Relaxed crystal structures

KCaRhH6 (F-43m), relaxed in r2SCAN:
{"group": "F-43m", "cell": {"a": 7.51}, "sites": [["K", "4a", 0, 0, 0], ["Ca", "4b", 0.5, 0.5, 0.5], ["Rh", "4c", 0.25, 0.25, 0.25], ["H", "24g", 0.0291, 0.25, 0.25]]}

Ca2RhH5 (P4/nmm), relaxed in r2SCAN:
{"group": "P4/nmm", "origin": 2, "cell": {"a": 5.035, "c": 7.352}, "sites": [["Ca", "2a", 0.75, 0.25, 0], ["Ca", "2b", 0.75, 0.25, 0.5], ["Rh", "2c", 0.25, 0.25, 0.2549], ["H", "2c", 0.25, 0.25, 0.4973], ["H", "8j", 0.4833, 0.4833, 0.2398]]}

Ca2IrH5 (P4/nmm), relaxed in r2SCAN:
{"group": "P4/nmm", "origin": 2, "cell": {"a": 5.031, "c": 7.43}, "sites": [["Ca", "2a", 0.75, 0.25, 0], ["Ca", "2b", 0.75, 0.25, 0.5], ["Ir", "2c", 0.25, 0.25, 0.2564], ["H", "2c", 0.25, 0.25, 0.4924], ["H", "8j", 0.4848, 0.4848, 0.2441]]}

CaMgRhH5 (P4/nmm), relaxed in r2SCAN:
{"group": "P4/nmm", "origin": 2, "cell": {"a": 4.814, "c": 7.019}, "sites": [["Mg", "2a", 0.75, 0.25, 0], ["Ca", "2b", 0.75, 0.25, 0.5], ["Rh", "2c", 0.25, 0.25, 0.2345], ["H", "2c", 0.25, 0.25, 0.4879], ["H", "8j", 0.4927, 0.4927, 0.2188]]}

CaMgIrH5 (P4/nmm), relaxed in r2SCAN:
{"group": "P4/nmm", "origin": 2, "cell": {"a": 4.809, "c": 7.154}, "sites": [["Mg", "2a", 0.75, 0.25, 0], ["Ca", "2b", 0.75, 0.25, 0.5], ["Ir", "2c", 0.25, 0.25, 0.2384], ["H", "2c", 0.25, 0.25, 0.4823], ["H", "8j", 0.4945, 0.4945, 0.2282]]}

CaMgCoH5 (P4/nmm), relaxed in r2SCAN:
{"group": "P4/nmm", "origin": 2, "cell": {"a": 4.683, "c": 6.766}, "sites": [["Mg", "2a", 0.75, 0.25, 0], ["Ca", "2b", 0.75, 0.25, 0.5], ["Co", "2c", 0.25, 0.25, 0.2388], ["H", "2c", 0.25, 0.25, 0.4755], ["H", "8j", 0.4816, 0.4816, 0.2192]]}

CaMgRhH5 (Imm2), relaxed in r2SCAN:
{"group": "Imm2", "cell": {"a": 4.768, "b": 4.874, "c": 7.098}, "sites": [["Ca", "2b", 0, 0.5, 0.245], ["Mg", "2b", 0, 0.5, 0.7568], ["Rh", "2a", 0, 0, 0.0039], ["H", "2a", 0, 0, 0.245], ["H", "8e", 0.2382, 0.2447, 0.9858]]}

CaMgRhH5 (P42mc), relaxed in r2SCAN:
{"group": "P4_2mc", "cell": {"a": 4.806, "c": 7.264}, "sites": [["Ca", "2a", 0, 0, 0.25], ["Mg", "2b", 0.5, 0.5, 0.2995], ["Rh", "2c", 0, 0.5, 0.0104], ["H", "2c", 0, 0.5, 0.2479], ["H", "8f", 0.2439, 0.2589, 0.9951]]}
